Relaxed structures from a DFT study of MeCHO adsorbed on diamond(100)-(2×1), with one H on each dimer atom

They can include metastable forms and reference structures, such as a clean host or a free molecule. Learned potentials proposed many of the starting structures, and made any amorphous part.

A slab (C130H36O), relaxed in r2SCAN+rVV10 with the first 64 atoms held:
167
Lattice="10.0616 0 0 0 10.0616 0 0 0 29" pbc="T T F"
H 0 0.053 5.001
H 2.515 0.054 5
H 5.031 0.055 5
H 7.546 0.054 5
H 0 2.539 5.028
H 2.516 2.54 5.028
H 5.031 2.541 5.029
H 7.546 2.54 5.028
H 0 5.085 5
H 2.516 5.085 5
H 5.031 5.085 5.001
H 7.546 5.085 5
H 0 7.57 5.028
H 2.517 7.57 5.029
H 5.031 7.57 5.028
H 7.545 7.57 5.029
C 0 0.473 6.012
C 2.515 0.473 6.011
C 5.031 0.474 6.012
C 7.546 0.473 6.011
C 0 2.096 6.029
C 2.515 2.097 6.029
C 5.031 2.097 6.03
C 7.546 2.097 6.029
C 0 5.504 6.012
C 2.515 5.504 6.012
C 5.031 5.504 6.012
C 7.546 5.504 6.012
C 0 7.127 6.03
C 2.516 7.127 6.03
C 5.031 7.127 6.029
C 7.546 7.127 6.03
C 1.258 0.11 6.818
C 3.773 0.11 6.818
C 6.288 0.11 6.818
C 8.804 0.11 6.818
C 1.258 2.446 6.843
C 3.773 2.446 6.844
C 6.289 2.446 6.844
C 8.804 2.446 6.843
C 1.258 5.141 6.818
C 3.773 5.141 6.819
C 6.288 5.141 6.819
C 8.804 5.141 6.818
C 1.258 7.477 6.843
C 3.774 7.477 6.843
C 6.288 7.477 6.843
C 8.804 7.477 6.843
C 1.258 3.808 7.638
C 3.773 3.808 7.638
C 6.289 3.808 7.638
C 8.804 3.808 7.638
C 1.258 8.839 7.638
C 3.773 8.839 7.638
C 6.288 8.839 7.638
C 8.804 8.839 7.638
C 1.258 1.258 7.823
C 3.773 1.258 7.823
C 6.288 1.258 7.823
C 8.804 1.258 7.823
C 1.258 6.289 7.823
C 3.773 6.289 7.824
C 6.288 6.289 7.824
C 8.804 6.289 7.823
C 0 3.808 8.563
C 2.515 3.808 8.563
C 5.031 3.808 8.563
C 7.546 3.808 8.563
C 0 8.84 8.563
C 2.515 8.84 8.563
C 5.031 8.84 8.563
C 7.546 8.84 8.563
C 0 1.261 8.675
C 2.515 1.261 8.675
C 5.031 1.261 8.675
C 7.546 1.261 8.675
C 0 6.292 8.675
C 2.515 6.292 8.675
C 5.031 6.292 8.675
C 7.546 6.292 8.675
C 0 2.556 9.457
C 2.516 2.556 9.457
C 5.031 2.556 9.457
C 7.546 2.556 9.457
C 0 7.587 9.456
C 2.515 7.587 9.456
C 5.031 7.587 9.457
C 7.546 7.587 9.457
C 0 0.009 9.568
C 2.515 0.009 9.569
C 5.031 0.009 9.569
C 7.546 0.009 9.569
C 0 5.039 9.569
C 2.515 5.039 9.569
C 5.031 5.039 9.569
C 7.546 5.039 9.569
C 1.258 2.558 10.308
C 3.773 2.558 10.308
C 6.289 2.558 10.308
C 8.804 2.558 10.308
C 1.257 7.589 10.307
C 3.773 7.589 10.308
C 6.289 7.589 10.308
C 8.804 7.589 10.308
C 1.258 0.009 10.493
C 3.773 0.01 10.494
C 6.288 0.01 10.494
C 8.804 0.009 10.494
C 1.258 5.039 10.494
C 3.773 5.039 10.495
C 6.288 5.039 10.495
C 8.804 5.039 10.494
C 1.258 1.371 11.29
C 3.774 1.372 11.29
C 6.288 1.371 11.289
C 8.804 1.371 11.289
C 1.258 3.706 11.314
C 3.773 3.706 11.314
C 6.288 3.706 11.314
C 8.804 3.707 11.313
C 1.257 6.402 11.288
C 3.774 6.402 11.289
C 6.289 6.402 11.289
C 8.804 6.402 11.289
C 1.257 8.738 11.311
C 3.774 8.739 11.312
C 6.289 8.738 11.312
C 8.804 8.738 11.313
C 0 1.721 12.102
C 2.516 1.721 12.104
C 5.031 1.72 12.105
C 7.546 1.721 12.103
C 0 3.344 12.12
C 2.516 3.343 12.12
C 5.031 3.343 12.12
C 7.546 3.343 12.12
C 0 6.752 12.102
C 2.515 6.753 12.1
C 5.031 6.754 12.103
C 7.546 6.753 12.103
C 0 8.375 12.119
C 2.515 8.376 12.116
C 5.031 8.377 12.119
C 7.546 8.376 12.119
H 0 1.281 13.105
H 2.522 1.285 13.108
H 5.028 1.283 13.107
H 7.543 1.281 13.105
H 0 3.763 13.131
H 2.517 3.76 13.132
H 5.03 3.76 13.133
H 7.546 3.762 13.131
H 0 6.31 13.104
H 2.512 6.304 13.101
H 5.033 6.308 13.104
H 7.546 6.311 13.105
H 0 8.796 13.13
H 2.509 8.804 13.123
H 5.036 8.806 13.126
H 7.544 8.797 13.13
H 3.539 7.373 14.971
O 4.121 0.334 15.297
C 3.444 9.421 15.514
H 2.335 9.512 15.573
C 3.976 8.041 15.72
H 5.062 8.021 15.65
H 3.647 7.668 16.695

A slab (C130H36O), relaxed in r2SCAN+rVV10 with the first 64 atoms held:
167
Lattice="10.0616 0 0 0 10.0616 0 0 0 29" pbc="T T F"
H 0 0.053 5.001
H 2.515 0.054 5
H 5.031 0.055 5
H 7.546 0.054 5
H 0 2.539 5.028
H 2.516 2.54 5.028
H 5.031 2.541 5.029
H 7.546 2.54 5.028
H 0 5.085 5
H 2.516 5.085 5
H 5.031 5.085 5.001
H 7.546 5.085 5
H 0 7.57 5.028
H 2.517 7.57 5.029
H 5.031 7.57 5.028
H 7.545 7.57 5.029
C 0 0.473 6.012
C 2.515 0.473 6.011
C 5.031 0.474 6.012
C 7.546 0.473 6.011
C 0 2.096 6.029
C 2.515 2.097 6.029
C 5.031 2.097 6.03
C 7.546 2.097 6.029
C 0 5.504 6.012
C 2.515 5.504 6.012
C 5.031 5.504 6.012
C 7.546 5.504 6.012
C 0 7.127 6.03
C 2.516 7.127 6.03
C 5.031 7.127 6.029
C 7.546 7.127 6.03
C 1.258 0.11 6.818
C 3.773 0.11 6.818
C 6.288 0.11 6.818
C 8.804 0.11 6.818
C 1.258 2.446 6.843
C 3.773 2.446 6.844
C 6.289 2.446 6.844
C 8.804 2.446 6.843
C 1.258 5.141 6.818
C 3.773 5.141 6.819
C 6.288 5.141 6.819
C 8.804 5.141 6.818
C 1.258 7.477 6.843
C 3.774 7.477 6.843
C 6.288 7.477 6.843
C 8.804 7.477 6.843
C 1.258 3.808 7.638
C 3.773 3.808 7.638
C 6.289 3.808 7.638
C 8.804 3.808 7.638
C 1.258 8.839 7.638
C 3.773 8.839 7.638
C 6.288 8.839 7.638
C 8.804 8.839 7.638
C 1.258 1.258 7.823
C 3.773 1.258 7.823
C 6.288 1.258 7.823
C 8.804 1.258 7.823
C 1.258 6.289 7.823
C 3.773 6.289 7.824
C 6.288 6.289 7.824
C 8.804 6.289 7.823
C 0 3.808 8.563
C 2.515 3.808 8.563
C 5.031 3.808 8.563
C 7.546 3.808 8.563
C 0 8.84 8.563
C 2.515 8.839 8.563
C 5.031 8.84 8.563
C 7.546 8.84 8.563
C 0 1.261 8.675
C 2.515 1.261 8.675
C 5.031 1.261 8.675
C 7.546 1.261 8.675
C 0 6.292 8.675
C 2.515 6.292 8.675
C 5.031 6.292 8.675
C 7.546 6.292 8.675
C 0 2.556 9.457
C 2.515 2.556 9.457
C 5.031 2.556 9.457
C 7.546 2.556 9.457
C 0 7.587 9.456
C 2.515 7.587 9.456
C 5.03 7.587 9.457
C 7.546 7.587 9.456
C 0 0.009 9.569
C 2.515 0.009 9.569
C 5.031 0.009 9.569
C 7.546 0.009 9.569
C 0 5.039 9.569
C 2.515 5.039 9.569
C 5.031 5.039 9.569
C 7.546 5.039 9.569
C 1.258 2.558 10.308
C 3.773 2.559 10.308
C 6.288 2.559 10.308
C 8.804 2.559 10.309
C 1.258 7.589 10.308
C 3.772 7.589 10.307
C 6.288 7.589 10.308
C 8.804 7.589 10.307
C 1.258 0.009 10.494
C 3.773 0.009 10.494
C 6.288 0.01 10.494
C 8.804 0.01 10.494
C 1.258 5.039 10.494
C 3.773 5.039 10.494
C 6.288 5.039 10.494
C 8.804 5.039 10.494
C 1.258 1.371 11.29
C 3.773 1.372 11.29
C 6.288 1.372 11.29
C 8.804 1.371 11.29
C 1.258 3.707 11.314
C 3.774 3.707 11.313
C 6.288 3.706 11.313
C 8.803 3.707 11.314
C 1.258 6.401 11.289
C 3.773 6.402 11.287
C 6.288 6.401 11.288
C 8.804 6.402 11.288
C 1.258 8.738 11.313
C 3.773 8.738 11.312
C 6.288 8.738 11.312
C 8.804 8.738 11.312
C 0 1.722 12.103
C 2.516 1.722 12.103
C 5.031 1.723 12.103
C 7.546 1.722 12.103
C 0 3.345 12.12
C 2.516 3.345 12.12
C 5.031 3.346 12.122
C 7.545 3.345 12.121
C 0 6.752 12.102
C 2.516 6.752 12.102
C 5.03 6.751 12.102
C 7.546 6.752 12.1
C 0 8.375 12.119
C 2.516 8.375 12.119
C 5.03 8.374 12.118
C 7.546 8.375 12.117
H 0 1.282 13.105
H 2.516 1.282 13.105
H 5.031 1.284 13.106
H 7.545 1.283 13.106
H 0 3.763 13.131
H 2.518 3.763 13.131
H 5.033 3.763 13.133
H 7.539 3.761 13.133
H 0 6.31 13.104
H 2.518 6.309 13.104
H 5.025 6.299 13.098
H 7.55 6.303 13.099
H 0 8.796 13.13
H 2.516 8.796 13.13
H 5.026 8.801 13.127
H 7.551 8.802 13.127
H 6.326 7.89 14.958
O 5.84 4.854 15.311
H 4.775 7.195 15.515
C 6.454 5.861 15.559
H 7.557 5.821 15.713
C 5.85 7.222 15.682
H 6.075 7.63 16.672

A slab (C130H36O), relaxed in r2SCAN+rVV10 with the first 64 atoms held:
167
Lattice="10.0616 0 0 0 10.0616 0 0 0 29" pbc="T T F"
H 0 0.053 5.001
H 2.515 0.054 5
H 5.031 0.055 5
H 7.546 0.054 5
H 0 2.539 5.028
H 2.516 2.54 5.028
H 5.031 2.541 5.029
H 7.546 2.54 5.028
H 0 5.085 5
H 2.516 5.085 5
H 5.031 5.085 5.001
H 7.546 5.085 5
H 0 7.57 5.028
H 2.517 7.57 5.029
H 5.031 7.57 5.028
H 7.545 7.57 5.029
C 0 0.473 6.012
C 2.515 0.473 6.011
C 5.031 0.474 6.012
C 7.546 0.473 6.011
C 0 2.096 6.029
C 2.515 2.097 6.029
C 5.031 2.097 6.03
C 7.546 2.097 6.029
C 0 5.504 6.012
C 2.515 5.504 6.012
C 5.031 5.504 6.012
C 7.546 5.504 6.012
C 0 7.127 6.03
C 2.516 7.127 6.03
C 5.031 7.127 6.029
C 7.546 7.127 6.03
C 1.258 0.11 6.818
C 3.773 0.11 6.818
C 6.288 0.11 6.818
C 8.804 0.11 6.818
C 1.258 2.446 6.843
C 3.773 2.446 6.844
C 6.289 2.446 6.844
C 8.804 2.446 6.843
C 1.258 5.141 6.818
C 3.773 5.141 6.819
C 6.288 5.141 6.819
C 8.804 5.141 6.818
C 1.258 7.477 6.843
C 3.774 7.477 6.843
C 6.288 7.477 6.843
C 8.804 7.477 6.843
C 1.258 3.808 7.638
C 3.773 3.808 7.638
C 6.289 3.808 7.638
C 8.804 3.808 7.638
C 1.258 8.839 7.638
C 3.773 8.839 7.638
C 6.288 8.839 7.638
C 8.804 8.839 7.638
C 1.258 1.258 7.823
C 3.773 1.258 7.823
C 6.288 1.258 7.823
C 8.804 1.258 7.823
C 1.258 6.289 7.823
C 3.773 6.289 7.824
C 6.288 6.289 7.824
C 8.804 6.289 7.823
C 0 3.809 8.563
C 2.515 3.809 8.563
C 5.031 3.809 8.563
C 7.546 3.809 8.563
C 0 8.839 8.563
C 2.515 8.839 8.563
C 5.031 8.839 8.563
C 7.546 8.839 8.563
C 0 1.261 8.675
C 2.515 1.261 8.675
C 5.031 1.261 8.675
C 7.546 1.261 8.674
C 0 6.292 8.675
C 2.515 6.292 8.675
C 5.031 6.292 8.676
C 7.546 6.292 8.675
C 0 2.556 9.456
C 2.515 2.556 9.456
C 5.031 2.556 9.456
C 7.546 2.556 9.456
C 0 7.587 9.457
C 2.515 7.587 9.457
C 5.03 7.587 9.457
C 7.546 7.587 9.457
C 0 0.008 9.568
C 2.515 0.008 9.568
C 5.031 0.008 9.568
C 7.546 0.008 9.568
C 0 5.039 9.569
C 2.515 5.039 9.569
C 5.031 5.039 9.569
C 7.546 5.039 9.569
C 1.258 2.558 10.308
C 3.773 2.558 10.307
C 6.289 2.558 10.307
C 8.804 2.558 10.308
C 1.258 7.589 10.309
C 3.773 7.589 10.309
C 6.288 7.589 10.309
C 8.804 7.589 10.308
C 1.258 0.008 10.494
C 3.773 0.008 10.493
C 6.289 0.008 10.493
C 8.804 0.008 10.493
C 1.258 5.04 10.495
C 3.773 5.04 10.495
C 6.288 5.04 10.495
C 8.804 5.04 10.495
C 1.258 1.371 11.287
C 3.772 1.37 11.286
C 6.289 1.37 11.285
C 8.804 1.37 11.288
C 1.258 3.706 11.313
C 3.772 3.706 11.313
C 6.289 3.706 11.313
C 8.804 3.707 11.313
C 1.258 6.402 11.29
C 3.773 6.403 11.29
C 6.288 6.402 11.29
C 8.804 6.402 11.29
C 1.258 8.738 11.314
C 3.773 8.738 11.313
C 6.288 8.738 11.314
C 8.804 8.738 11.313
C 0 1.72 12.102
C 2.515 1.718 12.102
C 5.031 1.718 12.096
C 7.546 1.72 12.101
C 0 3.343 12.119
C 2.515 3.342 12.119
C 5.031 3.341 12.119
C 7.546 3.343 12.119
C 0 6.753 12.103
C 2.515 6.754 12.104
C 5.031 6.754 12.103
C 7.546 6.753 12.103
C 0 8.376 12.12
C 2.516 8.377 12.122
C 5.03 8.377 12.121
C 7.546 8.376 12.119
H 0.002 1.278 13.104
H 2.512 1.268 13.099
H 5.034 1.259 13.088
H 7.546 1.274 13.102
H 0 3.763 13.131
H 2.514 3.765 13.13
H 5.03 3.764 13.13
H 7.547 3.765 13.13
H 0 6.313 13.105
H 2.515 6.314 13.107
H 5.03 6.314 13.107
H 7.546 6.313 13.106
H 0.002 8.795 13.131
H 2.52 8.797 13.133
H 5.025 8.795 13.133
H 7.546 8.795 13.131
H 6.041 2.241 15.118
H 3.538 2.228 15.232
O 3.672 0.223 15.332
C 4.152 1.323 15.445
C 5.56 1.6 15.863
H 6.121 0.677 15.991
H 5.551 2.169 16.798

A slab (C130H36O), relaxed in r2SCAN+rVV10 with the first 64 atoms held:
167
Lattice="10.0616 0 0 0 10.0616 0 0 0 29" pbc="T T F"
H 0 0.053 5.001
H 2.515 0.054 5
H 5.031 0.055 5
H 7.546 0.054 5
H 0 2.539 5.028
H 2.516 2.54 5.028
H 5.031 2.541 5.029
H 7.546 2.54 5.028
H 0 5.085 5
H 2.516 5.085 5
H 5.031 5.085 5.001
H 7.546 5.085 5
H 0 7.57 5.028
H 2.517 7.57 5.029
H 5.031 7.57 5.028
H 7.545 7.57 5.029
C 0 0.473 6.012
C 2.515 0.473 6.011
C 5.031 0.474 6.012
C 7.546 0.473 6.011
C 0 2.096 6.029
C 2.515 2.097 6.029
C 5.031 2.097 6.03
C 7.546 2.097 6.029
C 0 5.504 6.012
C 2.515 5.504 6.012
C 5.031 5.504 6.012
C 7.546 5.504 6.012
C 0 7.127 6.03
C 2.516 7.127 6.03
C 5.031 7.127 6.029
C 7.546 7.127 6.03
C 1.258 0.11 6.818
C 3.773 0.11 6.818
C 6.288 0.11 6.818
C 8.804 0.11 6.818
C 1.258 2.446 6.843
C 3.773 2.446 6.844
C 6.289 2.446 6.844
C 8.804 2.446 6.843
C 1.258 5.141 6.818
C 3.773 5.141 6.819
C 6.288 5.141 6.819
C 8.804 5.141 6.818
C 1.258 7.477 6.843
C 3.774 7.477 6.843
C 6.288 7.477 6.843
C 8.804 7.477 6.843
C 1.258 3.808 7.638
C 3.773 3.808 7.638
C 6.289 3.808 7.638
C 8.804 3.808 7.638
C 1.258 8.839 7.638
C 3.773 8.839 7.638
C 6.288 8.839 7.638
C 8.804 8.839 7.638
C 1.258 1.258 7.823
C 3.773 1.258 7.823
C 6.288 1.258 7.823
C 8.804 1.258 7.823
C 1.258 6.289 7.823
C 3.773 6.289 7.824
C 6.288 6.289 7.824
C 8.804 6.289 7.823
C 0 3.809 8.563
C 2.515 3.809 8.564
C 5.031 3.809 8.563
C 7.546 3.809 8.563
C 0 8.839 8.563
C 2.515 8.839 8.563
C 5.031 8.839 8.563
C 7.546 8.839 8.563
C 0 1.261 8.675
C 2.515 1.261 8.675
C 5.03 1.261 8.675
C 7.546 1.26 8.675
C 0 6.292 8.675
C 2.515 6.292 8.675
C 5.031 6.292 8.675
C 7.546 6.292 8.675
C 0 2.556 9.456
C 2.515 2.556 9.457
C 5.03 2.556 9.456
C 7.546 2.556 9.456
C 0 7.587 9.457
C 2.515 7.587 9.457
C 5.031 7.587 9.457
C 7.546 7.587 9.457
C 0 0.008 9.569
C 2.515 0.008 9.569
C 5.031 0.008 9.569
C 7.546 0.008 9.568
C 0 5.039 9.569
C 2.515 5.039 9.569
C 5.031 5.039 9.569
C 7.546 5.039 9.569
C 1.258 2.558 10.308
C 3.773 2.558 10.308
C 6.288 2.558 10.307
C 8.804 2.558 10.307
C 1.258 7.589 10.309
C 3.773 7.589 10.309
C 6.288 7.589 10.308
C 8.804 7.589 10.308
C 1.258 0.008 10.494
C 3.773 0.009 10.494
C 6.288 0.008 10.493
C 8.804 0.008 10.494
C 1.258 5.04 10.495
C 3.773 5.04 10.494
C 6.289 5.04 10.494
C 8.804 5.04 10.494
C 1.257 1.371 11.289
C 3.773 1.371 11.289
C 6.288 1.371 11.287
C 8.805 1.371 11.287
C 1.258 3.707 11.313
C 3.773 3.707 11.313
C 6.288 3.707 11.312
C 8.804 3.707 11.312
C 1.257 6.402 11.29
C 3.773 6.402 11.29
C 6.289 6.402 11.289
C 8.804 6.402 11.289
C 1.257 8.738 11.313
C 3.773 8.738 11.314
C 6.289 8.738 11.314
C 8.805 8.737 11.313
C 0 1.719 12.104
C 2.515 1.721 12.103
C 5.031 1.721 12.101
C 7.546 1.721 12.099
C 0 3.343 12.119
C 2.515 3.344 12.12
C 5.031 3.344 12.119
C 7.546 3.343 12.117
C 0 6.754 12.103
C 2.515 6.753 12.103
C 5.031 6.753 12.102
C 7.547 6.753 12.102
C 0 8.377 12.122
C 2.515 8.376 12.12
C 5.031 8.375 12.119
C 7.547 8.376 12.12
H 2.513 1.278 13.104
H 5.032 1.278 13.104
H 7.547 1.27 13.095
H 10.06 1.27 13.102
H 0 3.768 13.129
H 2.515 3.764 13.131
H 5.031 3.766 13.13
H 7.547 3.77 13.126
H -0.001 6.314 13.106
H 2.515 6.312 13.105
H 5.031 6.312 13.105
H 7.547 6.314 13.106
H 2.512 8.795 13.131
H 5.031 8.794 13.131
H 7.554 8.792 13.132
H 10.057 8.796 13.132
H 9.188 2.454 15.263
H 7.403 2.608 15.252
O 8.954 9.947 15.263
C 8.111 0.646 15.669
C 8.261 2.131 15.732
H 7.136 0.254 16.038
H 8.241 2.442 16.782
